Relaxed structures from a DFT study of gaseous InMe2(NHtBu); name: (tert-butylamido)dimethylindium

They can include metastable forms and fragments. An ion may have rearranged or come apart. Learned potentials proposed many of the starting structures.

The neutral form of InMe2(NHtBu) (6 C, 16 H, 1 In and 1 N atoms, singlet), relaxed in ωB97X-D3(BJ):
24
pbc="F F F"
In -1.375 -1.171 -0.287
C -2.275 -2.713 0.901
H -3.35 -2.519 1.046
H -2.179 -3.694 0.409
H -1.797 -2.773 1.89
C -1.888 -0.584 -2.279
H -2.77 -1.133 -2.639
H -2.101 0.494 -2.323
H -1.049 -0.787 -2.962
C 2.483 0.238 0.407
C 1.052 0.802 0.421
C 0.715 1.364 -0.962
C 0.958 1.928 1.464
N 0.1 -0.256 0.751
H 2.57 -0.561 -0.346
H 3.228 1.019 0.178
H 2.736 -0.194 1.389
H 1.412 2.17 -1.238
H 0.781 0.579 -1.732
H -0.307 1.776 -0.976
H -0.058 2.352 1.478
H 1.176 1.538 2.473
H 1.676 2.739 1.253
H 0.263 -0.614 1.683

The cation of InMe2(NHtBu) (6 C, 16 H, 1 In and 1 N atoms, charge +1, doublet), relaxed in ωB97X-D3(BJ):
24
pbc="F F F"
In -1.437 -1.25 -0.712
C -2.739 -1.343 0.933
H -2.636 -0.436 1.546
H -3.783 -1.443 0.606
H -2.475 -2.214 1.552
C -0.891 -1.423 -2.732
H -1.776 -1.546 -3.372
H -0.336 -0.528 -3.049
H -0.238 -2.3 -2.854
C 2.311 0.824 -0.243
C 0.96 0.626 0.474
C -0.122 1.534 -0.119
C 1.116 0.861 1.991
N 0.552 -0.752 0.283
H 2.224 0.621 -1.321
H 2.636 1.867 -0.112
H 3.087 0.168 0.182
H 0.142 2.594 0.004
H -0.239 1.359 -1.202
H -1.089 1.387 0.393
H 0.169 0.685 2.522
H 1.89 0.205 2.418
H 1.421 1.904 2.161
H 1.254 -1.398 0.652

The anion of InMe2(NHtBu) (6 C, 16 H, 1 In and 1 N atoms, charge -1, doublet), relaxed in ωB97X-D3(BJ):
24
pbc="F F F"
In -0.792 -1.631 -0.577
C -2.121 -2.761 0.798
H -2.909 -2.089 1.183
H -2.609 -3.609 0.287
H -1.561 -3.162 1.661
C -1.945 -0.66 -2.207
H -2.649 -1.377 -2.665
H -2.528 0.177 -1.781
H -1.296 -0.26 -3.003
C 2.389 0.172 0.505
C 1.002 0.845 0.426
C 0.795 1.389 -0.994
C 0.97 2.025 1.42
N -0.082 -0.078 0.727
H 2.427 -0.68 -0.192
H 3.212 0.871 0.262
H 2.563 -0.22 1.523
H 1.549 2.156 -1.246
H 0.868 0.575 -1.732
H -0.21 1.831 -1.085
H -0.003 2.537 1.358
H 1.091 1.655 2.453
H 1.774 2.759 1.223
H 0.065 -0.461 1.657
